Relaxed structures from a DFT study of these cases:
- Mo (Im-3m)
- pseudomorphic Mo on Rh(110)

They can include metastable forms and reference structures, such as a clean host or a free molecule. Learned potentials proposed many of the starting structures, and made any amorphous part.

Whole layers (MoRh11, net moment 1 μB), relaxed in r2SCAN+rVV10 with the first 3 atoms held:
12
Lattice="2.6787 0 0 0 3.7882 0 0 0 35.4" pbc="T T F"
Rh 0 0 2
Rh 1.339 1.894 3.339
Rh 0 0 4.679
Rh 1.339 1.894 6.031
Rh 0 0 7.343
Rh 1.339 1.894 8.677
Rh 0 0 10.027
Rh 1.339 1.894 11.363
Rh 0 0 12.707
Rh 1.339 1.894 14.079
Rh 0 0 15.497
Mo 1.339 1.894 16.633

Whole layers (MoRh11), relaxed in PBEsol with the first 3 atoms held:
12
Lattice="2.673 0 0 0 3.7802 0 0 0 35.3253" pbc="T T F"
Rh 0 0 1.996
Rh 1.337 1.89 3.332
Rh 0 0 4.669
Rh 1.337 1.89 6.013
Rh 0 0 7.323
Rh 1.337 1.89 8.655
Rh 0 0 10.001
Rh 1.337 1.89 11.336
Rh 0 0 12.676
Rh 1.337 1.89 14.042
Rh 0 0 15.454
Mo 1.337 1.89 16.592

Whole layers (MoRh11), relaxed in rev-vdW-DF2 with the first 3 atoms held:
12
Lattice="2.6953 0 0 0 3.8117 0 0 0 35.6195" pbc="T T F"
Rh 0 0 2.012
Rh 1.348 1.906 3.36
Rh 0 0 4.708
Rh 1.348 1.906 6.064
Rh 0 0 7.385
Rh 1.348 1.906 8.726
Rh 0 0 10.084
Rh 1.348 1.906 11.43
Rh 0 0 12.781
Rh 1.348 1.906 14.159
Rh 0 0 15.587
Mo 1.348 1.906 16.726

Whole layers (MoRh11), relaxed in RPBE with the first 3 atoms held:
12
Lattice="2.725 0 0 0 3.8538 0 0 0 36.0131" pbc="T T F"
Rh 0 0 2.035
Rh 1.363 1.927 3.397
Rh 0 0 4.76
Rh 1.363 1.927 6.134
Rh 0 0 7.466
Rh 1.363 1.927 8.822
Rh 0 0 10.197
Rh 1.363 1.927 11.556
Rh 0 0 12.92
Rh 1.363 1.927 14.323
Rh 0 0 15.774
Mo 1.363 1.927 16.893

Whole layers (Mo2Rh11, net moment 1.1 μB), relaxed in r2SCAN+rVV10 with the first 3 atoms held:
13
Lattice="2.6787 0 0 0 3.7882 0 0 0 35.4" pbc="T T F"
Rh 0 0 2
Rh 1.339 1.894 3.339
Rh 0 0 4.679
Rh 1.337 1.894 6.03
Rh 2.674 3.788 7.334
Rh 1.331 1.893 8.684
Rh 2.669 3.787 10.022
Rh 1.328 1.893 11.342
Rh 2.663 3.787 12.72
Rh 1.324 1.893 14.055
Rh 0.01 3.786 15.44
Mo 1.282 1.893 16.757
Mo 0.295 3.787 18.227

Whole layers (Mo2Rh11), relaxed in PBEsol with the first 3 atoms held:
13
Lattice="2.673 0 0 0 3.7802 0 0 0 35.3253" pbc="T T F"
Rh 0 0 1.996
Rh 1.337 1.89 3.332
Rh 0 0 4.669
Rh 1.336 1.89 6.014
Rh 2.672 0.001 7.317
Rh 1.335 1.891 8.663
Rh 2.67 0.002 9.998
Rh 1.334 1.892 11.319
Rh 2.668 0.003 12.691
Rh 1.33 1.893 14.025
Rh 0.017 0.003 15.415
Mo 1.297 1.893 16.711
Mo 0.261 0.003 18.167

Whole layers (Mo2Rh11), relaxed in rev-vdW-DF2 with the first 3 atoms held:
13
Lattice="2.6953 0 0 0 3.8117 0 0 0 35.6195" pbc="T T F"
Rh 0 0 2.012
Rh 1.348 1.906 3.36
Rh 0 0 4.708
Rh 1.347 1.906 6.066
Rh 0 0.001 7.379
Rh 1.346 1.908 8.736
Rh 2.694 0.003 10.082
Rh 1.346 1.91 11.414
Rh 2.691 0.005 12.798
Rh 1.343 1.911 14.142
Rh 0.021 0.005 15.541
Mo 1.304 1.911 16.852
Mo 0.3 0.005 18.311

Whole layers (Mo2Rh11), relaxed in RPBE with the first 3 atoms held:
13
Lattice="2.725 0 0 0 3.8538 0 0 0 36.0131" pbc="T T F"
Rh 0 0 2.035
Rh 1.363 1.927 3.397
Rh 0 0 4.76
Rh 1.363 1.927 6.135
Rh 0.001 3.853 7.459
Rh 1.363 1.925 8.832
Rh 0 3.852 10.194
Rh 1.363 1.924 11.539
Rh 2.723 3.851 12.94
Rh 1.361 1.924 14.301
Rh 0.026 3.851 15.718
Mo 1.317 1.924 17.038
Mo 0.31 3.851 18.493

Whole layers (Mo2Rh11, net moment 1.1 μB), relaxed in r2SCAN+rVV10 with the first 3 atoms held:
13
Lattice="2.6787 0 0 0 3.7882 0 0 0 35.4" pbc="T T F"
Rh 0 0 2
Rh 1.339 1.894 3.339
Rh 0 0 4.679
Rh 1.338 1.894 6.031
Rh 2.675 0 7.336
Rh 1.334 1.894 8.683
Rh 2.672 0 10.023
Rh 1.332 1.894 11.343
Rh 2.671 0 12.72
Rh 1.331 1.894 14.062
Rh 2.67 0 15.469
Mo 1.331 1.894 16.736
Mo 2.671 0 18.243

Whole layers (Mo2Rh11, net moment 0.3 μB), relaxed in r2SCAN+rVV10 with the first 3 atoms held:
13
Lattice="2.6787 0 0 0 3.7882 0 0 0 35.4" pbc="T T F"
Rh 0 0 2
Rh 1.339 1.894 3.339
Rh 0 0 4.679
Rh 1.339 1.894 6.032
Rh 0 0 7.339
Rh 1.339 1.894 8.685
Rh 0 0 10.028
Rh 1.339 1.894 11.345
Rh 0 0 12.716
Rh 1.339 1.894 14.042
Rh 0 0 15.486
Mo 1.339 1.894 16.696
Mo 1.339 0 18.284

Whole layers (Mo2Rh11, net moment 0.9 μB), relaxed in r2SCAN+rVV10 with the first 3 atoms held:
13
Lattice="2.6787 0 0 0 3.7882 0 0 0 35.4" pbc="T T F"
Rh 0 0 2
Rh 1.339 1.894 3.339
Rh 0 0 4.679
Rh 1.339 1.894 6.03
Rh 0 0 7.335
Rh 1.339 1.894 8.688
Rh 0 0 10.021
Rh 1.339 1.894 11.356
Rh 0 0 12.702
Rh 1.339 1.894 14.086
Rh 0 0 15.341
Mo 0 1.894 16.864
Mo 1.339 0 18.317

Whole layers (Mo2Rh11, net moment 1.1 μB), relaxed in r2SCAN+rVV10 with the first 3 atoms held:
13
Lattice="2.6787 0 0 0 3.7882 0 0 0 35.4" pbc="T T F"
Rh 0 0 2
Rh 1.339 1.894 3.339
Rh 0 0 4.679
Rh 1.339 1.894 6.031
Rh 0 0 7.332
Rh 1.339 1.894 8.693
Rh 0 0 10.021
Rh 1.339 1.894 11.356
Rh 0 0 12.715
Rh 1.339 1.894 14.07
Rh 0 0 15.345
Mo 0 1.894 16.887
Mo 0 0 18.448

Whole layers (Mo3Rh11), relaxed in PBEsol with the first 3 atoms held:
14
Lattice="2.673 0 0 0 3.7802 0 0 0 35.3253" pbc="T T F"
Rh 0 0 1.996
Rh 1.337 1.89 3.332
Rh 0 0 4.669
Rh 1.336 1.89 6.015
Rh 2.672 0 7.321
Rh 1.335 1.89 8.66
Rh 2.67 0 10.001
Rh 1.332 1.89 11.322
Rh 2.669 0 12.686
Rh 1.33 1.89 14.027
Rh 0.001 0 15.449
Mo 1.34 1.89 16.672
Mo 2.653 0 18.274
Mo 0.914 1.89 19.638

Whole layers (Mo3Rh11), relaxed in rev-vdW-DF2 with the first 3 atoms held:
14
Lattice="2.6953 0 0 0 3.8117 0 0 0 35.6195" pbc="T T F"
Rh 0 0 2.012
Rh 1.348 1.906 3.36
Rh 0 0 4.708
Rh 1.349 1.906 6.066
Rh 0.001 0 7.382
Rh 1.349 1.906 8.732
Rh 0.001 0 10.084
Rh 1.348 1.906 11.415
Rh 0.001 0 12.791
Rh 1.347 1.906 14.145
Rh 0.009 0 15.582
Mo 1.359 1.906 16.804
Mo 2.687 0 18.42
Mo 0.917 1.906 19.786

Whole layers (Mo3Rh11), relaxed in RPBE with the first 3 atoms held:
14
Lattice="2.725 0 0 0 3.8538 0 0 0 36.0131" pbc="T T F"
Rh 0 0 2.035
Rh 1.363 1.927 3.397
Rh 0 0 4.76
Rh 1.363 1.927 6.135
Rh 0.001 0 7.463
Rh 1.363 1.927 8.828
Rh 2.724 0 10.195
Rh 1.362 1.927 11.541
Rh 0 0 12.932
Rh 1.361 1.927 14.305
Rh 0.008 0 15.764
Mo 1.374 1.927 16.983
Mo 2.708 0 18.614
Mo 0.913 1.927 19.972

Whole layers (Mo3Rh11, net moment 1.1 μB), relaxed in r2SCAN+rVV10 with the first 3 atoms held:
14
Lattice="2.6787 0 0 0 3.7882 0 0 0 35.4" pbc="T T F"
Rh 0 0 2
Rh 1.339 1.894 3.339
Rh 0 0 4.679
Rh 1.341 1.894 6.03
Rh 0.003 0 7.337
Rh 1.344 1.894 8.68
Rh 0.006 0 10.022
Rh 1.345 1.894 11.345
Rh 0.006 0 12.714
Rh 1.344 1.894 14.059
Rh 0.004 0 15.491
Mo 1.344 1.894 16.712
Mo 0.005 0 18.31
Mo 1.344 1.894 19.754

Whole layers (Mo3Rh11, net moment 1.3 μB), relaxed in r2SCAN+rVV10 with the first 3 atoms held:
14
Lattice="2.6787 0 0 0 3.7882 0 0 0 35.4" pbc="T T F"
Rh 0 0 2
Rh 1.339 1.894 3.339
Rh 0 0 4.679
Rh 1.34 1.894 6.031
Rh 0 0 7.338
Rh 1.339 1.894 8.681
Rh 2.678 0 10.024
Rh 1.338 1.894 11.345
Rh 0 0 12.714
Rh 1.337 1.894 14.059
Rh 0.008 0 15.488
Mo 1.346 1.894 16.707
Mo 2.677 0 18.334
Mo 0.925 1.894 19.718

Whole layers (Mo3Rh11, net moment 1.1 μB), relaxed in r2SCAN+rVV10 with the first 3 atoms held:
14
Lattice="2.6787 0 0 0 3.7882 0 0 0 35.4" pbc="T T F"
Rh 0 0 2
Rh 1.339 1.894 3.339
Rh 0 0 4.679
Rh 1.339 1.894 6.032
Rh 0 0 7.339
Rh 1.339 1.894 8.681
Rh 0 0 10.027
Rh 1.339 1.894 11.344
Rh 0 0 12.713
Rh 1.339 1.894 14.051
Rh 0 0 15.505
Mo 1.339 1.894 16.673
Mo 1.339 0 18.337
Mo 1.339 1.894 19.878

Whole layers (Mo3Rh11, net moment 1 μB), relaxed in r2SCAN+rVV10 with the first 3 atoms held:
14
Lattice="2.6787 0 0 0 3.7882 0 0 0 35.4" pbc="T T F"
Rh 0 0 2
Rh 1.339 1.894 3.339
Rh 0 0 4.679
Rh 1.34 1.894 6.031
Rh 0 0 7.338
Rh 1.339 1.894 8.681
Rh 2.678 0 10.024
Rh 1.338 1.894 11.346
Rh 0 0 12.715
Rh 1.337 1.894 14.06
Rh 0.008 0 15.488
Mo 1.346 1.894 16.709
Mo 0.003 0 18.336
Mo 0.93 1.894 19.721

Whole layers (Mo3Rh11, net moment 1.3 μB), relaxed in r2SCAN+rVV10 with the first 3 atoms held:
14
Lattice="2.6787 0 0 0 3.7882 0 0 0 35.4" pbc="T T F"
Rh 0 0 2
Rh 1.339 1.894 3.339
Rh 0 0 4.679
Rh 1.339 1.894 6.031
Rh 0 0 7.337
Rh 1.339 1.894 8.691
Rh 0 0 10.025
Rh 1.339 1.894 11.359
Rh 0 0 12.712
Rh 1.339 1.894 14.071
Rh 0 0 15.341
Mo 0 1.894 16.874
Mo 1.339 0 18.116
Mo 1.339 1.894 19.628

Whole layers (Mo3Rh11, net moment 1.6 μB), relaxed in r2SCAN+rVV10 with the first 3 atoms held:
14
Lattice="2.6787 0 0 0 3.7882 0 0 0 35.4" pbc="T T F"
Rh 0 0 2
Rh 1.339 1.894 3.339
Rh 0 0 4.679
Rh 1.339 1.894 6.03
Rh 0 0 7.337
Rh 1.339 1.894 8.69
Rh 0 0 10.019
Rh 1.339 1.894 11.359
Rh 0 0 12.705
Rh 1.339 1.894 14.065
Rh 0 0 15.377
Mo 0 1.894 16.872
Mo 0 0 18.519
Mo 1.339 1.894 19.809

Whole layers (Mo3Rh11, net moment 1.3 μB), relaxed in r2SCAN+rVV10 with the first 3 atoms held:
14
Lattice="2.6787 0 0 0 3.7882 0 0 0 35.4" pbc="T T F"
Rh 0 0 2
Rh 1.339 1.894 3.339
Rh 0 0 4.679
Rh 1.339 1.894 6.03
Rh 0 0 7.341
Rh 1.339 1.894 8.692
Rh 0 0 10.021
Rh 1.339 1.894 11.363
Rh 0 0 12.703
Rh 1.339 1.894 14.059
Rh 0 0 15.379
Mo 0 1.894 16.902
Mo 0 0 18.538
Mo 0 1.894 20.089

Whole layers (Mo3Rh11, net moment 1.2 μB), relaxed in r2SCAN+rVV10 with the first 3 atoms held:
14
Lattice="2.6787 0 0 0 3.7882 0 0 0 35.4" pbc="T T F"
Rh 0 0 2
Rh 1.339 1.894 3.339
Rh 0 0 4.679
Rh 1.339 1.894 6.031
Rh 2.678 0 7.338
Rh 1.339 1.894 8.681
Rh 0.001 0 10.024
Rh 1.341 1.894 11.346
Rh 0 3.788 12.715
Rh 1.342 1.893 14.06
Rh 2.672 3.787 15.489
Mo 1.334 1.893 16.71
Mo 2.672 3.787 18.336
Mo 1.745 1.893 19.722

Whole layers (MoRh11, net moment 1.2 μB), relaxed in r2SCAN+rVV10 with the first 3 atoms held:
12
Lattice="2.6787 0 0 0 3.7882 0 0 0 35.4" pbc="T T F"
Rh 0 0 2
Rh 1.339 1.894 3.339
Rh 0 0 4.679
Rh 1.339 1.894 6.028
Rh 0 0 7.339
Rh 1.339 1.894 8.684
Rh 0 0 10.026
Rh 1.339 1.894 11.385
Rh 0 0 12.725
Rh 1.339 1.894 14.092
Mo 0 0 15.389
Rh 1.339 1.894 16.708

Whole layers (MoRh11), relaxed in PBEsol with the first 3 atoms held:
12
Lattice="2.673 0 0 0 3.7802 0 0 0 35.3253" pbc="T T F"
Rh 0 0 1.996
Rh 1.337 1.89 3.332
Rh 0 0 4.669
Rh 1.337 1.89 6.011
Rh 0 0 7.32
Rh 1.337 1.89 8.662
Rh 0 0 10
Rh 1.337 1.89 11.356
Rh 0 0 12.692
Rh 1.337 1.89 14.052
Mo 0 0 15.357
Rh 1.337 1.89 16.659

Whole layers (MoRh11), relaxed in rev-vdW-DF2 with the first 3 atoms held:
12
Lattice="2.6953 0 0 0 3.8117 0 0 0 35.6195" pbc="T T F"
Rh 0 0 2.012
Rh 1.348 1.906 3.36
Rh 0 0 4.708
Rh 1.348 1.906 6.064
Rh 0 0 7.383
Rh 1.348 1.906 8.737
Rh 0 0 10.087
Rh 1.348 1.906 11.455
Rh 0 0 12.804
Rh 1.348 1.906 14.178
Mo 0 0 15.48
Rh 1.348 1.906 16.805

Whole layers (MoRh11), relaxed in RPBE with the first 3 atoms held:
12
Lattice="2.725 0 0 0 3.8538 0 0 0 36.0131" pbc="T T F"
Rh 0 0 2.035
Rh 1.363 1.927 3.397
Rh 0 0 4.76
Rh 1.363 1.927 6.133
Rh 0 0 7.464
Rh 1.363 1.927 8.833
Rh 0 0 10.2
Rh 1.363 1.927 11.581
Rh 0 0 12.947
Rh 1.363 1.927 14.341
Mo 0 0 15.64
Rh 1.363 1.927 16.984
